Relaxed structures from a DFT study of interstitial Si near the interface of SiO2 on Si3N4

They can include metastable forms and reference structures, such as a clean host or a free molecule. Learned potentials proposed many of the starting structures, and made any amorphous part.

A periodic cell (H11N81O75Si98, charge +1, net moment 1 μB), relaxed in r2SCAN:
265
Lattice="11.3 0 0 0 11.3 0 0.0291 0.0511 25.4063" pbc="T T T"
O 6.284 10.151 0.122
Si 6.854 8.631 0.222
N 1.781 6.48 0.316
Si 3.196 9.742 0.29
O 10.488 10.596 0.313
O 8.977 5.899 0.356
N 10.702 7.873 0.411
Si 9.614 2.252 0.665
O 4.969 5.935 0.779
N 4.167 8.374 0.797
O 11.061 2.953 0.93
N 1.655 9.278 0.857
Si 1.134 2.024 1.044
Si 6.098 4.808 1.06
N 3.757 11.157 1.077
N 8.278 3.093 1.26
Si 3.46 3.836 1.304
Si 5.491 10.918 1.265
Si 9.992 6.622 1.382
N 6.246 1.045 1.606
O 2.534 2.55 1.667
N 5.068 3.519 1.712
N 9.248 0.874 1.827
N 6.609 7.973 1.813
Si 1.517 6.141 1.933
Si 10.605 11.129 1.871
N 11.194 5.52 1.975
Si 7.756 1.596 2.057
N 0.657 0.892 2.212
N 2.706 4.976 2.321
N 7.085 5.285 2.414
Si 5.01 8.422 2.353
Si 1.288 9.199 2.552
Si 5.502 2.166 2.711
Si 8.014 3.895 2.76
N 10.968 9.777 2.849
N 5.189 10.059 2.788
Si 7.374 6.927 2.921
N 9.13 7.092 2.884
H 10.254 9.059 2.934
Si 3.743 11.024 2.869
N 1.467 7.55 3.052
N 7.063 2.554 3.4
Si 10.963 4.628 3.417
H 3.608 6.884 3.439
N 2.368 10.188 3.497
N 4.292 1.269 3.627
N 0.859 3.44 3.729
N 9.466 3.872 3.697
N 4.38 7.49 3.672
Si 0.691 1.709 3.815
Si 2.368 4.249 3.826
H 9.68 1.769 4.012
N 10.454 1.306 4.458
Si 9.651 6.736 4.52
N 11.152 6.007 4.627
N 6.8 7.336 4.564
N 2.401 5.671 4.725
Si 1.329 6.924 4.689
N 1.938 1.151 4.901
N 3.415 3.523 4.976
Si 3.51 1.862 5.094
Si 5.215 7.196 5.138
Si 1.878 10.723 5.072
H 7.383 2.467 5.213
N 8.497 5.559 5.205
Si 9.039 3.988 5.408
N 9.216 7.872 5.75
N 0.316 10.411 5.663
Si 10.283 0.329 5.785
Si 3.293 4.975 5.939
Si 7.773 6.863 5.907
N 8.05 2.711 5.959
N 4.844 5.657 6.018
H 11.034 4.742 6.217
N 1.826 7.703 6.195
N 3.053 10.15 6.231
N 8.917 10.721 6.287
H 5.542 10.681 6.413
N 10.312 4.095 6.522
N 5.027 8.265 6.549
N 4.162 1.541 6.687
Si 3.326 8.532 6.788
Si 9.263 9.105 6.874
Si 4.269 11.134 6.963
N 10.771 0.868 7.319
N 2.241 5.155 7.359
Si 5.774 5.28 7.426
N 6.971 6.575 7.384
Si 0.381 10.64 7.357
Si 7.465 2.499 7.551
N 6.066 3.555 7.664
Si 1.815 6.786 7.69
N 7.657 9.189 7.717
Si 7.97 10.913 7.748
Si 6.296 8.155 7.842
N 6.796 0.887 7.925
N 10.769 9.304 7.952
Si 4.683 2.545 8.092
Si 10.32 3.688 8.129
N 1.652 0.176 8.163
N 3.111 7.685 8.336
N 0.624 3.127 8.357
Si 0.563 1.452 8.451
N 8.953 2.726 8.517
Si 9.84 6.618 8.487
Si 1.989 4.067 8.644
N 4.223 10.834 8.696
N 4.876 5.552 8.841
N 3.289 3.099 8.904
N 0.476 6.937 8.903
Si 5.667 0.366 9.241
N 8.875 11.165 9.19
Si 0.21 8.681 9.349
Si 4.279 7.024 9.446
N 10.224 4.968 9.457
N 5.59 8.162 9.46
Si 2.615 10.951 9.456
Si 9.418 1.447 9.602
H 5.253 4.995 9.601
N 5.107 1.853 9.717
N 1.69 9.535 9.902
N 11.097 1.235 9.997
H 9.469 4.696 10.086
N 1.746 4.858 10.179
Si 0.313 5.734 10.288
N 6.472 10.646 10.3
Si 3.587 2.29 10.438
N 2.425 0.987 10.678
Si 8.053 11.177 10.688
N 10.912 8.673 10.946
Si 5.861 9.143 10.852
N 8.453 1.58 10.995
N 3.878 6.5 11.05
H 8.763 7.001 11.179
Si 0.661 0.85 11.411
Si 2.975 5.021 11.388
Si 1.189 9.204 11.515
N 3.691 3.47 11.73
Si 9.964 7.536 11.825
N 11.176 6.228 11.872
O 7.04 8.741 11.933
N 4.46 9.192 11.922
N 8.711 10.746 12.236
Si 3.785 7.646 12.341
N 0.971 10.673 12.31
N 2.045 7.99 12.418
Si 9.093 1.159 12.511
N 10.796 1.593 12.616
O 2.244 5.395 12.801
O 5.615 4.752 12.938
Si 1.175 6.598 12.981
Si 7.436 9.937 13.016
N 6.095 11.072 13.041
Si 4.553 3.54 13.285
Si 4.615 10.262 13.336
N 9.651 8.157 13.382
O 5.44 2.251 13.611
H 10.24 8.954 13.606
O 3.272 11.156 13.551
O 8.065 1.623 13.698
N 4.668 7.059 13.766
Si 1.716 10.753 13.844
Si 6.028 5.969 13.929
O 7.474 6.763 13.904
Si 6.526 1.143 13.983
Si 0.128 1.891 14.16
O 1.239 3.055 14.174
O 0.853 6.866 14.548
O 3.623 3.748 14.638
Si 8.422 7.949 14.561
O 0.894 0.549 14.661
O 1.553 9.408 14.689
N 7.574 9.447 14.662
N 4.851 9.552 14.91
O 10.281 2.234 15.219
O 6.213 5.159 15.33
Si 4.531 7.923 15.265
Si 2.263 3.282 15.432
O 6.397 0.529 15.492
Si 1.549 8.012 15.494
Si 6.29 10.19 15.657
O 3.068 7.614 15.861
O 9.109 7.779 16.006
O 2.434 1.861 16.248
O 5.664 7.405 16.329
O 1.521 4.352 16.451
Si 6.343 5.965 16.727
Si 10.242 2.011 16.819
O 10.506 5.788 16.822
O 0.813 8.235 16.898
O 8.743 1.565 17.142
O 0.08 0.968 17.269
Si 9.309 6.78 17.262
O 6.153 9.949 17.26
Si 1.687 0.895 17.382
Si 0.216 4.669 17.415
O 7.834 6.082 17.352
O 1.962 10.572 17.481
O 10.585 3.37 17.589
O 5.458 5.139 17.751
Si 1.208 9.259 18.113
O 4.671 2.793 18.358
Si 7.964 1.793 18.533
O 7.266 3.256 18.577
Si 5.825 10.772 18.63
O 6.828 0.704 18.696
O 2.252 1.576 18.741
Si 5.788 3.909 18.734
O 9.681 7.492 18.681
O 11.078 9.711 18.73
O 4.368 0.162 18.756
O 0.614 5.131 18.896
Si 3.822 1.647 19.131
O 2.083 8.405 19.201
Si 9.975 8.845 19.549
O 9.05 1.497 19.685
O 8.552 9.569 19.766
O 6.023 9.843 19.946
O 5.722 4.608 20.182
O 3.825 6.557 20.201
Si 0.739 4.981 20.501
Si 2.501 7.471 20.482
O 3.931 2.118 20.67
O 1.836 3.811 20.718
O 1.312 6.447 20.949
Si 7.368 9.845 20.857
Si 4.825 5.609 21.081
O 10.609 8.75 21.051
Si 8.963 0.998 21.223
O 10.647 4.552 21.277
Si 3.129 3.243 21.508
O 7.664 11.331 21.485
O 10.239 0.076 21.587
O 2.888 8.465 21.714
O 8.942 2.418 22.009
O 3.977 4.547 21.977
O 5.784 6.537 21.967
O 7.272 8.715 22.014
Si 10.836 9.974 22.122
Si 10.028 3.552 22.44
O 1.115 10.282 22.353
O 2.649 2.45 22.807
Si 6.802 7.403 22.863
Si 2.182 9.22 22.945
O 11.263 2.668 22.976
O 8.082 6.486 23.267
O 10.116 9.481 23.481
Si 1.384 2.926 23.659
O 9.319 4.32 23.688
O 1.425 4.611 23.728
O 1.259 8.159 23.767
O 3.658 6.55 23.979
O 3.21 9.84 24.048
Si 8.313 5.358 24.419
N 6.095 7.787 24.38
Si 2.519 5.504 24.546
H 9.53 1.798 24.708
O 1.477 1.873 24.894
O 6.895 4.769 25.002
Si 4.681 7.174 25.111
Si 9.943 9.279 25.067
O 3.335 4.241 25.164
O 8.427 8.893 25.345
Si 1.057 7.998 25.356

A periodic cell (H11N81O75Si98, charge +2), relaxed in r2SCAN:
265
Lattice="11.3 0 0 0 11.3 0 0.0291 0.0511 25.4063" pbc="T T T"
O 6.286 10.112 0.149
Si 6.833 8.581 0.206
O 8.949 5.817 0.31
N 1.764 6.424 0.303
Si 3.188 9.707 0.294
N 10.695 7.829 0.364
O 10.432 10.455 0.515
Si 9.601 2.148 0.738
O 4.943 5.887 0.774
N 4.141 8.324 0.805
N 1.628 9.244 0.871
O 11.041 2.848 1.009
Si 6.048 4.739 1.03
Si 1.1 1.897 1.079
N 3.744 11.109 1.111
N 8.291 3.009 1.329
Si 3.41 3.744 1.345
Si 9.969 6.567 1.275
Si 5.479 10.863 1.293
N 6.22 0.993 1.659
O 2.465 2.469 1.742
N 5.03 3.458 1.73
N 6.599 7.927 1.805
Si 1.537 6.084 1.919
N 9.197 0.784 1.971
N 11.171 5.54 1.985
Si 10.529 11.038 2.034
Si 7.714 1.542 2.135
H 10.557 8.834 2.105
N 0.598 0.787 2.298
N 7.074 5.231 2.343
N 2.679 4.906 2.353
Si 5.006 8.357 2.357
Si 1.403 9.116 2.568
N 9.11 7.163 2.738
Si 5.466 2.122 2.75
Si 7.96 3.861 2.784
N 5.173 9.993 2.813
Si 7.389 6.846 2.862
N 10.871 9.369 2.934
Si 3.746 10.984 2.909
N 1.604 7.487 3.012
N 7.024 2.532 3.443
H 3.882 6.619 3.41
Si 10.857 4.763 3.458
N 2.346 10.167 3.53
N 4.274 1.225 3.666
N 4.479 7.39 3.691
N 0.732 3.507 3.784
N 9.325 4.1 3.804
Si 0.65 1.741 3.856
Si 2.299 4.227 3.872
H 9.611 1.627 3.955
Si 10.001 7.761 4.074
N 10.413 1.35 4.494
N 11.072 6.368 4.576
N 6.962 6.969 4.555
Si 1.474 7.005 4.684
N 2.32 5.62 4.788
N 1.912 1.18 4.909
N 3.38 3.518 4.984
Si 3.508 1.864 5.137
Si 1.887 10.743 5.119
H 7.454 2.388 5.213
Si 5.34 7.098 5.168
Si 9.121 3.895 5.52
N 9.241 8.053 5.598
N 0.303 10.425 5.651
Si 10.281 0.377 5.84
Si 7.975 6.798 5.912
N 8.105 2.631 5.971
Si 3.304 4.974 5.988
N 4.878 5.62 6.028
N 8.936 5.466 6.1
N 1.935 7.787 6.131
H 0.167 3.413 6.202
N 3.123 10.203 6.205
N 8.913 10.786 6.305
N 10.643 3.968 6.395
Si 10.645 5.9 6.395
N 5.139 8.296 6.441
H 5.582 10.708 6.459
N 4.196 1.582 6.7
Si 3.432 8.557 6.736
Si 9.3 9.189 6.89
Si 4.308 11.181 6.995
N 10.822 0.9 7.326
N 7.018 6.646 7.34
N 2.314 5.2 7.402
Si 5.849 5.31 7.449
Si 0.394 10.647 7.377
Si 7.504 2.506 7.58
N 6.133 3.581 7.667
Si 1.774 6.845 7.686
N 7.731 9.207 7.741
Si 6.35 8.188 7.819
Si 7.988 10.95 7.799
N 10.783 9.3 7.943
N 6.813 0.916 7.95
N 1.683 0.182 8.149
Si 4.735 2.593 8.127
Si 10.393 3.742 8.226
N 3.195 7.716 8.237
N 0.698 3.128 8.325
Si 0.613 1.466 8.485
N 9.01 2.748 8.477
Si 2.031 4.109 8.68
N 4.248 10.884 8.713
N 4.955 5.596 8.849
N 3.341 3.147 8.914
N 0.718 7.062 9.055
N 8.918 11.211 9.203
Si 5.687 0.404 9.277
N 10.309 4.957 9.403
Si 4.297 7.066 9.416
N 5.62 8.207 9.425
Si 0.274 8.677 9.353
Si 2.639 10.985 9.474
Si 9.444 1.504 9.627
H 5.316 5.056 9.629
N 5.143 1.898 9.746
H 9.369 5.202 9.692
N 1.726 9.593 9.91
N 11.12 1.273 10.004
N 1.72 4.84 10.197
Si 0.306 5.811 10.2
N 6.512 10.668 10.294
Si 3.608 2.336 10.456
N 2.438 1.037 10.663
Si 8.086 11.212 10.704
Si 5.886 9.164 10.844
N 10.911 8.758 10.924
N 8.463 1.621 10.999
N 3.862 6.538 11.012
H 8.824 7.098 11.004
Si 0.671 0.893 11.43
Si 2.951 5.054 11.379
Si 1.196 9.252 11.512
N 3.686 3.508 11.742
N 11.173 6.285 11.822
Si 9.982 7.585 11.773
O 7.066 8.766 11.921
N 4.48 9.212 11.902
Si 3.779 7.671 12.319
N 0.981 10.719 12.313
N 8.725 10.791 12.252
N 2.048 8.039 12.419
Si 9.097 1.209 12.526
N 10.801 1.635 12.622
O 2.243 5.447 12.795
O 5.62 4.761 12.935
Si 1.154 6.639 12.946
Si 7.455 9.956 13.017
N 6.108 11.087 13.038
Si 4.549 3.563 13.294
N 9.62 8.185 13.33
Si 4.626 10.274 13.327
H 10.193 8.998 13.54
O 3.281 11.164 13.546
O 5.423 2.259 13.612
O 8.055 1.664 13.704
N 4.669 7.077 13.744
Si 1.723 10.78 13.848
Si 6.025 5.984 13.919
O 7.473 6.769 13.892
Si 6.521 1.163 13.985
Si 0.135 1.925 14.167
O 1.238 3.094 14.195
O 0.819 6.902 14.518
Si 8.426 7.951 14.539
O 0.911 0.587 14.66
O 3.625 3.767 14.653
O 1.529 9.444 14.702
N 7.582 9.454 14.661
N 4.856 9.56 14.901
O 10.279 2.243 15.225
Si 4.519 7.931 15.247
O 6.2 5.175 15.325
Si 2.269 3.296 15.449
O 6.399 0.536 15.491
Si 1.528 8.028 15.471
Si 6.293 10.194 15.647
O 3.049 7.628 15.828
O 9.13 7.76 15.977
O 2.434 1.87 16.264
O 5.633 7.409 16.333
O 1.528 4.355 16.483
Si 6.326 5.975 16.723
Si 10.24 1.998 16.819
O 10.498 5.765 16.835
O 0.806 8.23 16.892
O 8.739 1.546 17.137
Si 9.304 6.772 17.244
O 0.074 0.947 17.264
O 7.818 6.103 17.349
O 6.16 9.946 17.253
Si 1.681 0.887 17.379
Si 0.209 4.652 17.427
O 1.961 10.562 17.493
O 10.588 3.347 17.608
O 5.457 5.133 17.756
Si 1.205 9.244 18.108
O 4.657 2.777 18.369
Si 7.952 1.778 18.519
O 7.258 3.242 18.569
Si 5.82 10.755 18.621
O 6.82 0.689 18.716
O 2.24 1.557 18.75
Si 5.78 3.892 18.723
O 9.685 7.476 18.673
O 4.362 0.14 18.758
O 11.086 9.695 18.759
O 0.597 5.107 18.92
Si 3.811 1.622 19.129
O 2.065 8.373 19.208
Si 9.976 8.818 19.549
O 9.037 1.483 19.678
O 8.549 9.535 19.772
O 6.015 9.816 19.939
O 5.703 4.566 20.189
O 3.79 6.497 20.195
Si 0.724 4.945 20.516
Si 2.48 7.429 20.474
O 3.912 2.074 20.682
O 1.806 3.764 20.757
Si 7.357 9.806 20.845
O 1.295 6.411 20.979
Si 4.79 5.554 21.074
O 10.588 8.731 21.077
Si 8.95 0.961 21.199
O 10.64 4.503 21.311
Si 3.108 3.189 21.521
O 7.672 11.279 21.496
O 10.256 0.074 21.559
O 2.896 8.418 21.715
O 8.919 2.364 22.015
O 3.954 4.497 21.995
O 5.727 6.503 21.971
O 7.255 8.671 22.013
Si 10.851 9.982 22.096
O 1.133 10.265 22.339
Si 10.013 3.484 22.438
O 2.633 2.391 22.833
Si 6.763 7.36 22.839
Si 2.19 9.194 22.922
O 11.227 2.59 23.022
O 8.025 6.411 23.252
O 10.159 9.576 23.517
Si 1.359 2.842 23.676
O 9.29 4.236 23.695
O 1.394 4.528 23.766
O 1.261 8.141 23.759
O 3.638 6.474 23.985
O 3.199 9.806 24.062
Si 8.262 5.268 24.376
N 6.065 7.745 24.374
Si 2.507 5.421 24.545
H 9.517 1.635 24.803
O 1.449 1.785 24.929
O 6.861 4.662 24.992
Si 9.914 9.241 25.05
Si 4.655 7.125 25.101
O 3.299 4.164 25.209
Si 1.064 7.951 25.333
O 8.406 8.815 25.288

A periodic cell (H11N81O75Si98, charge +2), relaxed in r2SCAN:
265
Lattice="11.3 0 0 0 11.3 0 0.0291 0.0511 25.4063" pbc="T T T"
O 6.293 10.144 0.136
Si 6.828 8.611 0.218
N 1.765 6.473 0.345
Si 3.178 9.734 0.282
O 10.415 10.563 0.302
O 9.019 5.801 0.352
N 10.696 7.854 0.392
Si 9.566 2.208 0.727
O 4.923 5.927 0.785
N 4.142 8.367 0.809
N 1.627 9.295 0.84
Si 6.066 4.814 1.046
Si 1.178 1.955 1.093
N 3.737 11.142 1.085
N 8.219 3.048 1.243
O 10.985 3.029 1.269
Si 3.449 3.827 1.294
Si 9.988 6.617 1.342
Si 5.466 10.893 1.266
N 6.206 1.028 1.611
O 2.586 2.475 1.61
N 5.055 3.516 1.704
N 6.584 7.96 1.815
N 9.223 0.847 1.851
Si 10.574 11.061 1.852
Si 1.534 6.145 1.969
Si 7.705 1.557 2.078
N 11.185 5.554 2.058
N 0.633 0.822 2.195
N 2.64 4.901 2.332
N 7.067 5.279 2.402
Si 4.989 8.406 2.363
Si 1.299 9.205 2.538
Si 5.456 2.154 2.711
Si 10.917 4.019 2.704
Si 7.945 3.866 2.753
N 9.105 7.141 2.811
N 10.956 9.735 2.846
N 5.178 10.043 2.795
Si 7.347 6.922 2.916
H 10.261 8.999 2.904
Si 3.736 11.01 2.885
N 1.541 7.561 3.008
N 7.022 2.534 3.408
H 3.779 6.727 3.469
N 2.366 10.171 3.509
N 4.262 1.266 3.627
N 0.841 3.301 3.649
N 9.485 3.758 3.566
N 4.447 7.45 3.704
Si 0.713 1.572 3.858
Si 2.286 4.217 3.863
H 9.672 1.49 3.953
Si 9.659 6.711 4.354
N 10.469 1.192 4.489
N 6.905 7.33 4.605
N 2.335 5.64 4.729
Si 1.5 7.066 4.675
N 1.95 1.085 4.94
N 11.206 6.485 4.855
N 3.335 3.506 5.009
N 8.545 5.494 5.022
Si 3.509 1.848 5.127
Si 1.943 10.647 5.139
H 7.505 2.484 5.184
Si 5.289 7.196 5.19
Si 9.165 3.958 5.298
N 0.384 10.3 5.717
Si 10.33 0.175 5.808
N 8.166 2.743 5.934
Si 7.808 6.697 5.936
Si 3.279 4.995 5.96
N 4.863 5.645 6.002
N 9.352 7.53 6.133
N 2.063 7.756 6.141
N 3.177 10.147 6.229
H 11.298 4.082 6.309
N 8.968 10.545 6.302
H 5.632 10.677 6.439
N 10.369 4.456 6.544
Si 10.852 6.363 6.567
N 5.168 8.258 6.579
N 4.218 1.535 6.672
Si 3.463 8.529 6.834
Si 4.355 11.139 6.977
Si 9.331 9.013 7.066
N 10.778 0.789 7.309
N 2.305 5.181 7.394
Si 5.769 5.23 7.44
N 7.031 6.455 7.406
Si 0.421 10.58 7.427
Si 7.52 2.49 7.526
N 6.099 3.52 7.613
Si 1.751 6.826 7.71
N 7.747 9.11 7.849
Si 8.019 10.865 7.788
N 6.867 0.871 7.902
Si 6.379 8.078 7.905
N 10.835 9.219 8.031
Si 4.702 2.539 8.09
N 1.681 0.186 8.162
N 0.612 3.148 8.183
Si 10.312 3.807 8.265
N 3.176 7.691 8.314
Si 0.568 1.467 8.407
N 8.996 2.734 8.468
Si 1.992 4.064 8.648
N 4.269 10.856 8.701
N 3.287 3.065 8.873
N 4.892 5.522 8.854
N 0.788 7.016 9.189
N 8.94 11.173 9.197
Si 5.714 0.378 9.253
Si 0.333 8.627 9.442
N 10.269 4.961 9.503
Si 4.278 7.007 9.452
N 5.64 8.109 9.486
Si 2.653 10.982 9.476
Si 9.451 1.478 9.607
H 5.283 4.988 9.624
N 5.15 1.875 9.705
N 1.755 9.591 9.95
N 11.141 1.309 9.975
H 9.373 5.041 9.969
N 1.7 4.738 10.209
Si 0.313 5.762 10.274
N 6.523 10.634 10.282
Si 3.615 2.309 10.437
N 2.462 1.012 10.679
Si 8.1 11.177 10.696
Si 5.899 9.13 10.862
N 8.473 1.59 10.982
N 3.85 6.488 11.042
H 8.855 7.096 11.047
N 10.949 8.743 10.995
Si 0.693 0.89 11.407
Si 2.94 5.006 11.383
Si 1.234 9.249 11.561
N 3.715 3.48 11.724
Si 10.011 7.569 11.826
N 11.182 6.251 11.889
O 7.084 8.749 11.936
N 4.493 9.18 11.915
N 8.739 10.77 12.248
Si 3.793 7.637 12.34
N 1.003 10.729 12.328
Si 9.112 1.188 12.512
N 2.072 8.018 12.455
N 10.813 1.625 12.605
O 2.244 5.406 12.805
O 5.647 4.749 12.937
Si 1.177 6.615 12.983
Si 7.469 9.944 13.024
N 6.119 11.071 13.031
Si 4.573 3.548 13.278
Si 4.637 10.258 13.328
N 9.636 8.175 13.374
O 5.444 2.246 13.597
H 10.213 8.983 13.592
O 3.302 11.162 13.556
O 8.071 1.645 13.69
N 4.68 7.051 13.765
Si 6.04 5.964 13.935
O 7.482 6.761 13.917
Si 1.741 10.79 13.863
Si 6.536 1.148 13.974
Si 0.142 1.922 14.153
O 1.254 3.084 14.172
O 3.644 3.754 14.633
O 0.851 6.891 14.552
Si 8.426 7.95 14.564
O 0.917 0.591 14.67
O 1.551 9.448 14.709
N 7.588 9.455 14.672
N 4.868 9.546 14.9
O 10.287 2.257 15.208
O 6.213 5.153 15.34
Si 4.538 7.919 15.26
Si 2.282 3.299 15.426
O 6.406 0.534 15.484
Si 1.553 8.036 15.486
Si 6.294 10.194 15.65
O 3.071 7.633 15.855
O 9.114 7.78 16.01
O 2.445 1.885 16.262
O 5.66 7.399 16.339
O 1.541 4.371 16.445
Si 6.343 5.961 16.734
Si 10.245 2.025 16.804
O 10.517 5.792 16.828
O 0.817 8.247 16.896
O 8.74 1.59 17.127
O 0.075 0.973 17.258
Si 9.311 6.774 17.257
O 6.132 9.956 17.254
Si 1.681 0.912 17.377
Si 0.233 4.673 17.4
O 7.837 6.077 17.358
O 1.964 10.589 17.49
O 10.603 3.375 17.587
O 5.469 5.133 17.773
Si 1.205 9.273 18.103
O 4.658 2.795 18.423
Si 7.96 1.786 18.518
O 7.264 3.248 18.61
Si 5.808 10.774 18.621
O 6.824 0.696 18.689
O 9.684 7.484 18.683
O 11.073 9.72 18.728
O 4.356 0.167 18.791
O 2.231 1.586 18.751
Si 5.789 3.906 18.758
O 0.65 5.122 18.887
Si 3.793 1.643 19.163
O 2.072 8.412 19.203
Si 9.974 8.841 19.533
O 9.053 1.462 19.664
O 8.548 9.558 19.776
O 6.009 9.83 19.933
O 5.71 4.596 20.214
O 3.803 6.544 20.217
Si 0.708 4.993 20.488
Si 2.481 7.469 20.471
O 3.856 2.09 20.722
O 1.765 3.802 20.802
Si 7.348 9.833 20.841
O 1.288 6.451 20.953
O 10.613 8.752 21.041
Si 4.797 5.59 21.092
Si 8.935 0.982 21.198
O 10.577 4.59 21.227
Si 3.081 3.231 21.55
O 7.642 11.316 21.481
O 10.216 0.084 21.618
O 2.873 8.462 21.711
O 8.879 2.416 21.97
O 3.941 4.537 21.999
O 5.754 6.511 21.999
O 7.238 8.712 22.016
Si 10.819 9.972 22.107
Si 9.955 3.569 22.355
O 1.091 10.282 22.385
O 2.6 2.479 22.896
O 11.206 2.701 22.888
Si 6.771 7.404 22.857
Si 2.169 9.213 22.935
O 8.068 6.512 23.294
O 10.089 9.451 23.463
Si 1.281 2.992 23.627
O 9.265 4.298 23.648
O 1.337 4.657 23.758
O 1.261 8.139 23.77
O 3.622 6.549 23.985
O 3.202 9.829 24.048
Si 8.294 5.347 24.395
N 6.061 7.78 24.384
Si 2.48 5.513 24.549
H 9.824 1.858 24.758
O 1.175 1.996 24.927
O 6.876 4.781 25.005
Si 9.909 9.236 25.032
Si 4.647 7.172 25.108
O 3.283 4.236 25.161
O 8.41 8.819 25.349
Si 1.055 7.993 25.352
